Relaxed crystal structures

TlBa2RuO6 (Fm-3m), relaxed in r2SCAN:
{"group": "Fm-3m", "cell": {"a": 8.341}, "sites": [["Tl", "4a", 0, 0, 0], ["Ba", "8c", 0.25, 0.25, 0.25], ["Ru", "4b", 0.5, 0.5, 0.5], ["O", "24e", 0.2656, 0, 0]]}
